Relaxed structures: amorphous P0.8Ga0.2O2.3 on GaN

The learned potential PET-MAD made the insulator by melting and quenching. DFT then relaxed each cell, the stacks only partly.

A cell of the glass alone (Ga7O78P27), relaxed in r2SCAN:
112
Lattice="12.5188 -0.1703 -0.7611 -0.1703 13.3375 -0.1529 -0.7611 -0.1529 12.2521" pbc="T T T"
P 10.157 7 -0.463
P 12.089 8.365 -0.492
O 10.476 8.588 -0.523
P 11.22 2.639 -0.405
O 11.819 6.794 -0.431
O 9.849 1.904 -0.28
O 10.568 4.053 -0.252
P 8.99 3.396 -0.167
O 8.053 8.09 -0.006
O 1.998 1.946 0.229
O 12.278 2.33 0.612
O 3.857 10.58 0.629
O 2.17 12.453 0.656
Ga 5.706 10.298 0.82
O 12.025 11.248 0.777
O 9.798 6.475 0.982
O 8.362 3.614 1.115
P 2.961 11.471 1.471
P 1.481 2.349 1.596
O 1.853 3.84 1.771
O -0.025 8.895 1.785
O 6.382 11.626 1.792
O 5.76 8.753 1.901
O 1.856 10.461 2.111
P 0.301 10.394 2.177
P 9.464 6.95 2.458
O 10.587 0.83 2.553
O 7.973 6.508 2.633
O 1.571 1.454 2.74
O 3.649 12.063 2.683
O 9.849 8.302 2.796
O 5.75 5.469 3.203
O -0.045 5.609 3.19
Ga 1.647 4.842 3.257
O 10.157 5.777 3.283
Ga 5.416 11.76 3.281
O 4.003 7.987 3.42
P 5.372 8.697 3.359
P 11.296 0.404 3.728
P 11.633 5.44 3.708
P 6.831 6.272 3.723
O 0.035 10.282 3.785
O 11.377 3.774 3.943
O 2.916 5.861 3.955
O 6.42 7.782 4.118
O 5.327 10.027 4.072
O 1.644 8.082 4.23
O -0.344 12.71 4.154
P 2.886 7.346 4.422
O 1.371 3.568 4.647
O 10.826 10.872 4.677
O 5.652 12.874 4.705
P -0.294 11.315 4.859
O 10.478 -0.017 4.994
O 7.599 5.794 5.003
O -0.218 1.653 5.11
P 0.074 3.16 5.234
O 8.561 11.61 5.605
O 3.436 0.023 5.73
O -0.398 6.168 5.713
P 9.964 11.934 5.654
O 3.554 7.383 5.81
P 4.667 13.105 5.844
O 0.783 11.405 5.914
O 5.575 5.124 6.381
P 6.995 5.76 6.551
O 5.584 0.974 6.821
O 0.13 3.414 6.779
O 4.966 11.909 6.882
O 10.762 11.995 6.923
Ga 4.182 6.162 6.972
O 6.92 7.124 7.09
O 7.919 4.742 7.235
O 2.766 10.869 7.154
O 0.812 9.206 7.265
P 1.209 10.592 7.348
O 2.902 4.846 7.426
O 3.998 2.644 7.676
O 0.175 1.136 7.797
P 4.165 10.963 7.864
P 5.269 1.825 8.08
P 0.357 2.575 8.087
O 4.826 9.722 8.173
O 11.809 3.006 8.286
O 6.455 2.626 8.423
O 0.733 11.521 8.43
O 2.569 0.386 8.499
O 10.365 0.914 8.453
P 3.152 3.782 8.473
O 1.703 3.032 8.647
O 4.477 6.897 8.637
Ga -0.452 12.954 8.76
P 10.5 2.288 8.944
O 9.402 3.282 8.873
Ga 7.617 4.052 8.955
O 3.939 11.856 9.178
O 4.915 0.883 9.287
O 6.355 5.388 9.388
P 3.545 0.001 9.507
P 5.657 6.692 9.548
O 6.618 7.98 9.719
O 3.7 4.039 9.789
O 11.098 2.295 10.457
O 0.057 0.003 10.593
O 8.777 6.132 10.692
O 7.547 3.443 10.775
O 3.204 0.122 10.978
O 5.178 6.918 11.079
P 6.214 8.167 11.279
O 5.44 9.469 11.45
O -0.34 8.99 11.527
Ga 1.45 0.141 11.663

A cell of the glass alone (Ga7O78P27), relaxed in r2SCAN:
112
Lattice="10.7797 -0.3635 -0.4287 -0.3635 12.4107 -0.283 -0.4287 -0.283 12.3906" pbc="T T T"
P 8.83 4.437 -0.433
O 8.103 1.632 -0.267
O 2.956 12.063 -0.319
O 7.377 4.571 -0.153
O 4.981 5.735 -0.167
O 5.7 2.433 -0.089
P 10.179 7.055 -0.032
O 6.789 7.386 0.001
O 2.371 9.27 -0.022
P 7.764 8.541 0.295
O 6.222 0.074 0.351
P 6.78 1.479 0.433
O 0.995 3.787 0.374
Ga 5.557 4.159 0.518
P 3.597 8.71 0.503
O 3.531 3.791 0.58
O 9.599 4.059 0.876
O 9.033 7.865 0.863
O 4.637 9.905 0.917
O 1.09 0.224 1.001
O 0.531 7.045 1.194
O 7.139 9.585 1.171
O 3.662 7.635 1.574
O 10.604 1.946 1.653
P 0.192 3.75 1.846
O 7.099 1.829 1.947
P 5.743 9.993 2.103
O 6.059 4.114 2.276
O 9.661 11.782 2.413
O 5.878 11.347 2.58
O 2.396 1.946 2.813
O 4.825 2.076 2.805
O 0.858 4.563 2.842
Ga 0.764 0.858 2.902
P 6.301 2.765 2.971
O 5.513 8.786 2.975
O 2.233 9.27 2.958
O 7.678 6.549 3.136
O 1.612 11.746 3.212
Ga 3.757 8.177 3.402
P 9.471 10.695 3.456
O -0.123 9.96 3.571
O 8.214 10.005 3.619
P 1.396 10.322 3.625
P 3.552 2.333 3.659
O 3.515 3.951 3.858
O 3.367 6.448 4.179
O 6.822 2.744 4.318
P 7.929 6.845 4.546
O 0.578 1.46 4.795
P 3.634 5.148 4.84
O 10.014 11.305 4.88
O 3.76 1.727 4.999
O 3.959 9.092 5.078
O 9.024 7.551 5.188
O 1.699 10.168 5.188
O 6.35 7.304 5.272
O 5.074 5.058 5.418
O 7.598 5.388 5.528
P 3.172 10.164 5.77
O 3.73 11.555 5.776
P 0.394 0.558 5.973
O 2.635 4.877 6.032
P 6.275 5.969 6.044
Ga 3.365 0.867 6.574
O 10.291 0.921 6.634
O 1.658 0.129 6.694
O 2.429 2.576 7.109
O 8.025 -0.15 7.152
O 2.866 9.724 7.237
P 2.731 3.988 7.41
O 6.04 6.014 7.514
P 9.226 0.423 7.712
O 3.557 7.355 7.742
O 4.658 1.284 7.83
O 4.082 4.297 8.003
O 9.794 11.639 8.21
O 1.59 4.567 8.33
P 3.499 8.763 8.341
O 5.077 9.142 8.315
O 5.274 11.565 8.279
O 9.21 1.557 8.729
Ga 4.503 6.025 8.651
P 5.292 0.629 9.032
O 8.455 7.721 9.144
O 7.255 10.212 9.068
P 5.803 10.311 9.104
O 6.533 1.34 9.517
O 2.818 9.046 9.59
P 9.798 11.404 9.733
P 1.706 5.109 9.878
O 3.043 5.794 9.94
O 9.695 9.872 10.02
O 5.557 6.539 10.12
O 4.262 0.453 10.157
P 8.895 8.53 10.244
Ga 8.224 1.528 10.334
O 0.473 5.727 10.318
O 5.152 10.347 10.495
O 0.518 12.011 10.605
O 1.944 3.672 10.681
O 9.213 -0.161 10.78
O 8.787 3.306 10.77
O 9.962 7.831 11.21
Ga 4.153 11.665 11.267
O 7.763 8.955 11.358
P 5.068 6.665 11.534
O 8.904 5.653 11.637
O 4.073 7.819 11.665
O 1.882 1.591 11.854
P 1.932 3.14 12.149
P 1.579 0.087 12.248

A cell of the glass alone (Ga7O78P27), relaxed in r2SCAN:
112
Lattice="12.2928 -0.188 -0.524 -0.188 12.3257 0.1311 -0.524 0.1311 12.5602" pbc="T T T"
O 8.123 2.658 -0.075
O 10.064 6.247 0.51
O 11.409 9.478 0.715
O 6.184 10.077 0.962
O 4.025 4.9 1.094
Ga 5.883 5.125 1.061
O 7.778 5.436 1.115
P 4.631 10.519 1.093
P 7.496 2.501 1.217
O 6.945 0.965 1.422
O 1.494 4.523 1.577
P 9.09 5.845 1.63
O 8.66 9.949 1.59
O 6.314 3.363 1.652
O 1.473 10.439 1.889
P 2.811 4.967 1.977
O 4.774 11.866 1.961
O 4.102 9.414 2.106
P 7.3 9.999 2.086
O 5.754 6.723 2.187
P 0.26 9.718 2.25
O 9.866 4.656 2.282
O 0.692 8.02 2.321
O 8.646 2.447 2.396
O 2.769 6.584 2.406
P 6.211 0.183 2.545
O 8.858 6.944 2.705
O 6.886 8.838 3.033
O 6.971 11.282 2.995
P 1.739 7.394 3.23
P 9.208 3.6 3.301
O 3.317 4.304 3.363
P 6.121 7.478 3.423
O 11.134 7.044 3.568
O 5.866 0.979 3.716
P 3.892 9.319 3.691
O -0.266 9.958 3.668
O 2.49 8.628 3.874
O 8.023 4.202 3.965
O 10.412 3.153 4.074
P 9.741 7.149 4.097
O 4.798 8.076 4.066
O 1.309 6.512 4.378
O 4.114 10.546 4.408
O 6.864 6.843 4.514
O 3.678 2.185 4.637
P 2.876 3.456 4.61
O 9.556 8.592 4.579
Ga 11.442 8.914 4.637
O 1.379 3.316 4.682
O 10.243 0.431 4.838
O 9.313 6.122 5.11
O 5.821 4.61 5.367
Ga 5.31 1.565 5.52
Ga -0.265 3.685 5.516
Ga 7.656 5.302 5.553
O 7.163 1.97 5.787
O 3.359 4.391 5.795
O 11.46 10.32 5.891
O -0.212 5.411 6.028
P 10.628 1.06 6.086
O 11.76 2.105 6.146
P 0.82 6.575 6.069
O 0.157 7.942 6.207
P 4.815 4.281 6.43
O 4.852 12.3 6.45
O 8.426 3.928 6.682
O 9.444 1.689 6.939
P 8.087 2.476 6.856
O 2.012 6.347 6.861
O 4.944 2.877 6.958
O 7.323 11.851 7
O 11.14 -0.013 7.214
O 7.166 6.195 7.175
P 11.165 10.773 7.267
P 5.922 11.748 7.422
O 4.792 5.372 7.551
O 2.66 9.204 7.797
O 9.854 10.065 7.776
P 5.961 6.382 8.031
O 5.447 10.425 7.962
O 5.424 7.752 8.167
O 7.587 2.257 8.336
O 5.825 0.467 8.585
O -0.038 10.629 8.789
O 7.9 9.045 8.959
P 9.058 9.959 9.147
P 2.822 9.65 9.167
P 6.508 1.626 9.335
Ga 5.844 9.266 9.381
O 2.315 11.256 9.379
O 8.546 11.459 9.371
O 6.231 5.753 9.469
O 5.678 2.613 9.982
O 4.047 9.401 10
P 0.977 10.779 10.08
O 1.512 9.29 10.167
O 10.037 9.737 10.277
O 7.47 0.868 10.411
O 6.474 10.754 10.629
O 10.272 6.909 10.716
P 7.641 11.682 10.668
O 6.112 7.931 10.793
P 6.358 6.467 10.877
O 7.882 6.162 11.19
O 0.335 11.489 11.159
P 9.148 7.043 11.611
O 5.46 5.711 11.818
O 8.553 11.519 11.883
O 8.551 8.377 12.057
Ga 9.521 9.94 12.144
O 3.408 10.787 12.413

A cell of the glass alone (Ga7O78P27), relaxed in r2SCAN:
112
Lattice="12.2812 -0.5432 0.3975 -0.5432 12.7885 -0.395 0.3975 -0.395 12.1494" pbc="T T T"
O 1.863 3.144 0.011
O 9.298 3.196 0.293
P 10.215 1.956 0.396
P 0.652 2.31 0.643
P 3.618 10.523 0.585
O 1.129 7.435 0.661
O 3.908 11.94 0.67
O 11.672 2.662 1.006
O 6.182 5.895 1.091
O 9.81 0.891 1.287
O 4.654 9.5 1.446
O 7.742 7.921 1.566
O 2.458 10.004 1.715
P 7.335 6.585 1.896
O 8.504 5.386 1.985
O 1.174 2.173 2.104
O 1.737 5.405 2.099
P 1.576 6.859 2.155
O 3.181 7.537 2.155
P 3.485 9.016 2.397
O 0.848 7.644 3.153
O 4.801 4.016 3.405
O 6.971 6.185 3.439
P 8.104 5.045 3.47
P 0.691 1.918 3.611
O 7.716 3.686 3.859
O 3.788 9.296 3.852
O 8.329 11.751 3.941
O 1.625 0.737 4.014
O 3.015 12.058 3.956
O 3.906 1.739 4.05
O 11.552 1.229 4.197
O 1.321 3.199 4.334
O 9.283 5.603 4.352
P 4.562 3.128 4.522
P 3.046 0.623 4.81
Ga 3.135 10.56 5.015
O 8.397 1.372 5.069
P 8.812 -0.059 5.393
O 5.659 2.797 5.524
O 3.395 3.754 5.532
P 1.872 3.885 5.63
O 1.615 9.828 5.649
Ga 7.498 2.809 5.718
O 1.346 5.282 5.692
O 9.672 8.983 5.908
P 9.203 5.581 5.956
O 2.893 0.894 6.232
O 8.303 6.831 6.277
O 10.103 0.019 6.441
O 8.439 4.365 6.365
O 10.569 5.82 6.457
O 0.383 7.878 6.457
O 4.107 10.993 6.488
Ga 0.005 6.101 6.733
O 7.939 -0.548 6.75
P 8.733 8.318 6.768
O 1.413 3.032 6.871
P 1.254 9.021 6.895
O 7.271 8.893 7.15
O 7.42 2.267 7.535
O 11.494 3.601 7.473
P 9.242 -0.518 7.681
O 0.3 10.047 7.732
O 2.408 8.701 7.809
P 3.747 11.488 7.888
O 2.142 11.762 7.91
O 2.994 4.909 7.984
O 9.118 11.096 8.02
P 12.383 2.64 8.197
O 4.706 2.988 8.432
O 8.99 8.069 8.356
O 4.945 0.053 8.463
O 12.012 1.255 8.598
O 0.221 6.312 8.57
O 9.08 0.726 8.669
P 7.465 8.495 8.721
P 0.956 11.079 8.733
P 8.086 1.943 8.841
P 3.962 4.248 8.844
O 6.756 7.051 8.796
O 4.091 10.514 8.974
O -0.127 12.094 8.984
O 0.534 3.902 9.169
O 5.159 5.28 9.152
Ga 5.277 1.526 9.44
O 8.943 3.071 9.395
O 4.469 7.77 9.444
P 5.453 6.718 9.665
Ga 2.987 9.112 9.729
O 1.939 1.775 9.826
O 7.139 9.395 9.793
O 7.035 1.512 9.865
O 1.523 10.416 9.939
P 12.345 4.794 10.099
O 3.282 3.852 10.25
Ga 12.509 0.46 10.37
O 1.801 7.823 10.443
O 10.932 4.722 10.604
P 2.923 2.422 10.765
O 4.177 1.599 10.931
O 1.004 5.547 10.896
Ga 9.387 3.831 10.992
O 11.03 1.262 11.075
O 6.076 6.488 11.083
O 5.942 3.896 11.366
O 8.172 5.166 11.351
O 3.452 6.117 11.422
P 2.11 6.697 11.396
O 3.739 9.406 11.459
P 6.673 5.108 11.682
O 0.881 0.663 12.01

A cell of the glass alone (Ga7O78P27), relaxed in r2SCAN:
112
Lattice="11.7289 0.0931 -0.2935 0.0931 12.0093 -0.0482 -0.2935 -0.0482 11.945" pbc="T T T"
O 11.439 11.525 -0.297
Ga 7.864 9.302 -0.102
O 8.119 0.715 0.091
Ga 0.652 0.87 0.065
O 8.611 7.563 0.065
O 4.44 2.31 0.188
O 9.617 9.949 0.286
P 11.082 10.209 0.395
O 0.085 6.731 0.493
P 8.114 2.252 0.562
O 0.19 4.255 0.728
P 10.981 5.56 0.775
O 9.453 2.698 0.928
O 7.053 9.531 1.572
O 0.722 1.677 1.71
O 11.658 10.014 1.763
O 7.208 2.166 1.966
O 10.602 5.706 2.152
O 7.148 11.818 2.509
O 2.639 11.348 2.623
P 6.594 10.371 2.69
O 5.053 10.486 2.728
O 11.074 0.34 2.968
P 6.497 1.265 2.965
P 0.236 1.424 3.096
O 1.724 7.362 3.054
O 5.064 1.305 3.166
P 3.627 10.67 3.427
O 11.407 2.861 3.48
O 9.482 9.95 3.501
Ga 11.243 10.571 3.613
O 3.36 9.178 3.822
O 8.451 7.774 3.945
O 8.18 5.239 4.01
O 1.493 1.485 4.114
P 1.956 8.366 4.063
O 7.047 9.847 4.07
O 7.3 1.478 4.35
P 8.569 9.264 4.503
O 0.953 9.413 4.487
P 0.97 2.864 4.783
O 1.714 4.097 4.809
P 8.421 6.421 4.811
O 3.969 11.294 4.841
O 11.046 11.342 5.329
O 9.987 6.476 5.392
O 2.416 7.637 5.475
O 3.585 1.781 5.725
P 4.104 0.454 5.938
P 6.967 1.317 5.873
O 8.705 9.413 5.938
O 5.72 0.363 6.032
O 7.559 6.742 6.013
O 0.409 2.326 6.166
O 6.584 2.729 6.355
O 10.666 4.315 6.373
O 8.129 0.713 6.564
P 10.488 5.86 6.719
P 11.391 10.986 6.774
P 2.792 8.099 6.896
O 2.605 9.628 6.894
O 4.416 7.99 6.968
O 1.227 11.667 7.16
O 3.75 11.751 7.221
P -0.066 3.2 7.407
O 0.064 6.345 7.449
O -0.094 9.5 7.454
O 6.756 4.797 7.676
O 10.536 11.804 7.74
O 9.478 5.956 7.829
P 2.446 10.974 7.8
P 6.937 3.321 7.868
Ga 7.693 6.352 7.852
O 10.878 2.379 7.985
O 1.088 3.957 7.969
O 2.295 7.267 7.992
Ga 9.295 1.216 8.077
O 8.365 2.908 8.134
O 6.603 7.879 8.166
P 5.136 7.727 8.343
O 5.88 2.718 8.725
O 4.805 6.27 8.773
Ga 1.154 5.754 8.887
O 2.533 10.766 9.224
O 4.478 8.68 9.366
O 8.409 0.557 9.595
O 2.74 5.218 9.688
O 3.45 2.203 9.829
O 7.889 6.197 9.842
P 4.111 5.633 10.096
O 0.798 7.259 10.146
O 10.05 7.412 10.225
O 0.122 4.679 10.256
O 5.953 0.717 10.369
Ga 5.342 2.564 10.544
P 7.326 0.142 10.58
O 4.991 4.577 10.627
O 7.326 10.636 10.65
O 11.427 2.377 10.755
P 11.481 7.655 10.846
P 8.811 6.626 10.915
P 4.574 8.407 11.02
O 4.015 6.882 11.056
P 2.938 2.068 11.239
O 6.06 8.283 11.202
P 0.395 3.614 11.267
O 2.093 0.823 11.514
O 6.956 2.987 11.555
O 1.906 3.339 11.562
O 9.518 5.391 11.612
O -0.158 9.015 11.636
O 3.731 9.299 11.782

A periodic stack with two interfaces, and hydrogen caps where the channel is cut (Ga127H18N120O92P29), relaxed in r2SCAN:
386
Lattice="9.5674 5.5237 0 -9.5674 5.5237 0 0 0 48.2308" pbc="T T T"
Ga -1.58 2.789 -0.003
Ga 1.662 2.841 -0.003
Ga 0.02 5.58 0.003
Ga 6.249 5.552 0
Ga -6.42 5.533 0.06
Ga -3.169 5.544 0.118
Ga -4.806 8.257 0.081
Ga -1.607 8.33 0.057
Ga 1.586 8.307 0.087
N 0.035 1.855 0.5
N -4.805 4.635 0.644
N 1.624 4.67 0.615
N 7.889 4.661 0.649
N 3.239 7.417 0.61
N 1.534 10.152 0.637
N 3.163 1.828 0.688
N -3.16 1.872 0.656
N -1.546 4.62 0.668
N 4.713 4.554 0.691
N -3.188 7.379 0.652
N -0.031 7.407 0.698
Ga 0.007 1.842 2.545
Ga -3.186 1.844 2.593
Ga 3.184 1.842 2.617
Ga -4.792 4.601 2.598
Ga -1.577 4.604 2.606
Ga 1.605 4.62 2.557
Ga 4.766 4.601 2.604
Ga 7.957 4.616 2.59
Ga -3.189 7.372 2.611
Ga -0.006 7.366 2.617
Ga 3.203 7.362 2.569
Ga 1.581 10.13 2.594
N 0 0 3.237
N -4.784 2.762 3.237
N -1.595 2.762 3.237
N 1.595 2.762 3.237
N 4.784 2.762 3.237
N -6.378 5.524 3.237
N -3.189 5.524 3.237
N 0 5.524 3.237
N 3.189 5.524 3.237
N 6.378 5.524 3.237
N -1.595 8.286 3.237
N 1.595 8.286 3.237
Ga 0 0 5.194
Ga -4.784 2.762 5.194
Ga -1.595 2.762 5.194
Ga 1.595 2.762 5.194
Ga 4.784 2.762 5.194
Ga -6.378 5.524 5.194
Ga -3.189 5.524 5.194
Ga 0 5.524 5.194
Ga 3.189 5.524 5.194
Ga 6.378 5.524 5.194
Ga -1.595 8.286 5.194
Ga 1.595 8.286 5.194
N -3.189 1.841 5.835
N 0 1.841 5.835
N 3.189 1.841 5.835
N -7.973 4.603 5.835
N -4.784 4.603 5.835
N -1.595 4.603 5.835
N 1.595 4.603 5.835
N 4.784 4.603 5.835
N 7.973 4.603 5.835
N -3.189 7.365 5.835
N 0 7.365 5.835
N 3.189 7.365 5.835
Ga -3.189 1.841 7.791
Ga 0 1.841 7.791
Ga 3.189 1.841 7.791
Ga -7.973 4.603 7.791
Ga -4.784 4.603 7.791
Ga -1.595 4.603 7.791
Ga 1.595 4.603 7.791
Ga 4.784 4.603 7.791
Ga 7.973 4.603 7.791
Ga -3.189 7.365 7.791
Ga 0 7.365 7.791
Ga 3.189 7.365 7.791
N 0 0 8.432
N -4.784 2.762 8.432
N -1.595 2.762 8.432
N 1.595 2.762 8.432
N 4.784 2.762 8.432
N -6.378 5.524 8.432
N -3.189 5.524 8.432
N 0 5.524 8.432
N 3.189 5.524 8.432
N 6.378 5.524 8.432
N -1.595 8.286 8.432
N 1.595 8.286 8.432
Ga 0 0 10.389
Ga -4.784 2.762 10.389
Ga -1.595 2.762 10.389
Ga 1.595 2.762 10.389
Ga 4.784 2.762 10.389
Ga -6.378 5.524 10.389
Ga -3.189 5.524 10.389
Ga 0 5.524 10.389
Ga 3.189 5.524 10.389
Ga 6.378 5.524 10.389
Ga -1.595 8.286 10.389
Ga 1.595 8.286 10.389
N -3.189 1.841 11.029
N 0 1.841 11.029
N 3.189 1.841 11.029
N -7.973 4.603 11.029
N -4.784 4.603 11.029
N -1.595 4.603 11.029
N 1.595 4.603 11.029
N 4.784 4.603 11.029
N 7.973 4.603 11.029
N -3.189 7.365 11.029
N 0 7.365 11.029
N 3.189 7.365 11.029
H -3.189 1.841 12.049
H 0 1.841 12.049
H 3.189 1.841 12.049
H -7.973 4.603 12.049
H -1.595 4.603 12.049
H 4.784 4.603 12.049
H -3.189 7.365 12.049
H 0 7.365 12.049
H 3.189 7.365 12.049
H -3.189 1.841 16.009
H 0 1.841 16.009
H 3.189 1.841 16.009
H -7.973 4.603 16.009
H -1.595 4.603 16.009
H 4.784 4.603 16.009
H -3.189 7.365 16.009
H 0 7.365 16.009
H 3.189 7.365 16.009
N -3.189 1.841 17.029
N 0 1.841 17.029
N 3.189 1.841 17.029
N -7.973 4.603 17.029
N -4.784 4.603 17.029
N -1.595 4.603 17.029
N 1.595 4.603 17.029
N 4.784 4.603 17.029
N 7.973 4.603 17.029
N -3.189 7.365 17.029
N 0 7.365 17.029
N 3.189 7.365 17.029
Ga 0 0 17.669
Ga -4.784 2.762 17.669
Ga -1.595 2.762 17.669
Ga 1.595 2.762 17.669
Ga 4.784 2.762 17.669
Ga -6.378 5.524 17.669
Ga -3.189 5.524 17.669
Ga 0 5.524 17.669
Ga 3.189 5.524 17.669
Ga 6.378 5.524 17.669
Ga -1.595 8.286 17.669
Ga 1.595 8.286 17.669
N 0 0 19.626
N -4.784 2.762 19.626
N -1.595 2.762 19.626
N 1.595 2.762 19.626
N 4.784 2.762 19.626
N -6.378 5.524 19.626
N -3.189 5.524 19.626
N 0 5.524 19.626
N 3.189 5.524 19.626
N 6.378 5.524 19.626
N -1.595 8.286 19.626
N 1.595 8.286 19.626
Ga -3.189 1.841 20.266
Ga 0 1.841 20.266
Ga 3.189 1.841 20.266
Ga -7.973 4.603 20.266
Ga -4.784 4.603 20.266
Ga -1.595 4.603 20.266
Ga 1.595 4.603 20.266
Ga 4.784 4.603 20.266
Ga 7.973 4.603 20.266
Ga -3.189 7.365 20.266
Ga 0 7.365 20.266
Ga 3.189 7.365 20.266
N -3.189 1.841 22.223
N 0 1.841 22.223
N 3.189 1.841 22.223
N -7.973 4.603 22.223
N -4.784 4.603 22.223
N -1.595 4.603 22.223
N 1.595 4.603 22.223
N 4.784 4.603 22.223
N 7.973 4.603 22.223
N -3.189 7.365 22.223
N 0 7.365 22.223
N 3.189 7.365 22.223
Ga 0 0 22.863
Ga -4.784 2.762 22.863
Ga -1.595 2.762 22.863
Ga 1.595 2.762 22.863
Ga 4.784 2.762 22.863
Ga -6.378 5.524 22.863
Ga -3.189 5.524 22.863
Ga 0 5.524 22.863
Ga 3.189 5.524 22.863
Ga 6.378 5.524 22.863
Ga -1.595 8.286 22.863
Ga 1.595 8.286 22.863
N 0 0 24.82
N -4.784 2.762 24.82
N -1.595 2.762 24.82
N 1.595 2.762 24.82
N 4.784 2.762 24.82
N -6.378 5.524 24.82
N -3.189 5.524 24.82
N 0 5.524 24.82
N 3.189 5.524 24.82
N 6.378 5.524 24.82
N -1.595 8.286 24.82
N 1.595 8.286 24.82
Ga 3.191 7.363 25.412
Ga 0.005 1.828 25.458
Ga 3.196 1.844 25.483
Ga -7.965 4.604 25.464
Ga -4.79 4.606 25.46
Ga -1.587 4.604 25.466
Ga 1.607 4.599 25.456
Ga 4.785 4.589 25.498
Ga -3.191 7.383 25.482
Ga -0.005 7.366 25.456
Ga 6.377 7.362 25.457
Ga -1.593 10.121 25.487
N 3.221 7.36 27.304
N -3.179 1.846 27.416
N 0.008 1.782 27.405
N 3.194 1.844 27.417
N -7.937 4.583 27.414
N -4.776 4.611 27.419
N 1.646 4.579 27.412
N 0.001 7.341 27.384
N -3.183 7.382 27.414
N -1.589 10.124 27.446
N -1.55 4.589 27.462
N 4.801 4.581 27.471
Ga -1.575 2.723 28.012
Ga 1.593 2.739 28.033
Ga -4.78 2.769 27.989
Ga -3.173 5.539 27.973
Ga 0.07 5.528 28.002
Ga 3.226 5.552 28.014
Ga 1.614 8.247 27.969
Ga -6.37 5.538 28.073
Ga 6.383 5.538 28.06
Ga 0.033 10.986 28.057
Ga -4.758 8.284 28.239
Ga -1.606 8.291 28.165
O -3.242 5.877 29.743
O 2.133 8.166 29.741
O -3.161 8.801 29.678
O 0.989 2.767 29.835
O 0.647 5.579 29.807
O 3.448 5.999 29.811
O 4.64 8.213 29.848
O -0.542 8.315 29.756
O -1.521 2.579 29.88
O 3.834 2.644 29.913
O -6.401 5.745 29.927
O 0.199 10.688 29.914
O 6.447 5.71 29.953
P 3.378 7.462 30.309
P -0.254 2.673 30.708
P 6.583 4.389 30.697
P -0.193 9.438 30.724
P -6.049 6.958 30.813
P 0.667 5.258 31.268
P -3.279 6.026 31.264
O -1.599 9.846 31.43
O -0.359 4.092 31.509
O -4.744 6.61 31.625
O 2.072 4.651 31.742
O -0.181 1.665 31.821
O -3.341 4.574 31.779
O -2.278 6.91 31.848
O 3.258 7.482 31.833
O 2.513 1.718 31.889
O 5.58 4.271 31.866
O 0.714 9.091 31.864
O 0.35 6.41 32.17
Ga 1.67 7.561 32.809
Ga 1.078 1.708 33.221
Ga -4.024 3.912 33.284
O -5.813 4.308 33.297
P 2.425 4.529 33.339
O -2.721 2.623 33.526
O 3.875 3.94 33.465
P 5.425 4.426 33.485
O 1.53 3.427 33.86
O 5.59 5.793 33.943
O 2.278 5.902 33.906
O -7.882 5.647 33.986
O -3.359 8.821 34.13
P -7.003 4.447 34.229
O 1.788 8.66 34.284
O -0.494 1.77 34.452
O -1.765 6.549 34.595
P -1.738 2.556 34.688
O -3.66 4.911 34.816
O -1.252 4.125 34.921
P -2.254 5.28 35.217
Ga -2.08 8.215 35.396
O -6.386 4.646 35.706
O -1.16 9.795 35.749
O -2.503 2.26 35.968
O -0.536 7.375 36.59
O -3.35 7.63 36.737
O -2.31 5.338 36.825
O -7.19 6.848 36.809
P -7.122 5.411 36.89
O 1.093 10.113 36.912
P -0.483 10.221 37.047
O -0.843 0.561 37.437
Ga 7.044 6.948 37.552
O 5.758 5.615 37.715
P -2.916 6.535 37.67
O -4.232 3.415 37.943
P -0.4 7.604 38.075
O -6.35 4.836 38.173
O -0.757 9.201 38.199
O -4.116 5.937 38.466
P -4.879 4.514 38.637
O -1.847 6.966 38.692
O 0.716 7.202 38.892
P 5.647 4.934 39.105
O 4.917 3.694 39.22
O -2.228 1.984 39.284
O 7.212 4.983 39.659
O -5.089 4.4 40.194
O 5.384 6.165 40.188
P 6.985 6.426 40.296
O 0.175 0.765 40.623
O -2.603 4.335 40.781
P -3.927 4.113 41.307
O 7.476 6.686 41.686
P -0.313 1.26 41.921
O -4.243 2.697 41.878
O 3.02 7.21 42.096
O -1.852 9.257 42.154
O 0.682 8.904 42.295
O -4.42 5.072 42.464
O -0.071 2.519 42.605
P -0.598 9.575 42.81
P 4.282 7.454 42.882
O 9.262 5.597 43.022
O 5.088 6.291 43.428
Ga 2.002 8.37 43.401
O -2.994 6.691 43.843
P -3.766 5.478 43.863
O 3.858 8.425 43.984
O -7.404 4.87 44.093
O -3.043 4.127 44.39
O 1.328 6.93 44.38
O -0.529 9.152 44.403
O 2.953 1.717 44.608
O 3.88 4.025 44.697
O -5.024 5.424 44.802
O 6.982 4.867 44.936
Ga 5.2 5.332 45.003
P -6.563 5.693 44.981
P 3.407 2.903 45.59
P -1.375 9.747 45.573
P 1.368 6.739 45.879
P -3.018 3.881 45.969
O 9.055 5.247 46.346
O 2.645 5.997 46.319
O -1.805 3.034 46.351
O -4.311 3.189 46.401
O 2.169 3.183 46.438
O 0.149 5.945 46.408
O -2.941 5.303 46.533
O -6.82 5.559 46.467
O -4.992 7.947 46.469
O 1.405 8.17 46.5
O -1.762 8.565 46.468
O 5.186 5.859 46.743
Ga 3.273 5.605 48.05
Ga -4.732 2.784 48.197
Ga 9.494 5.501 48.157
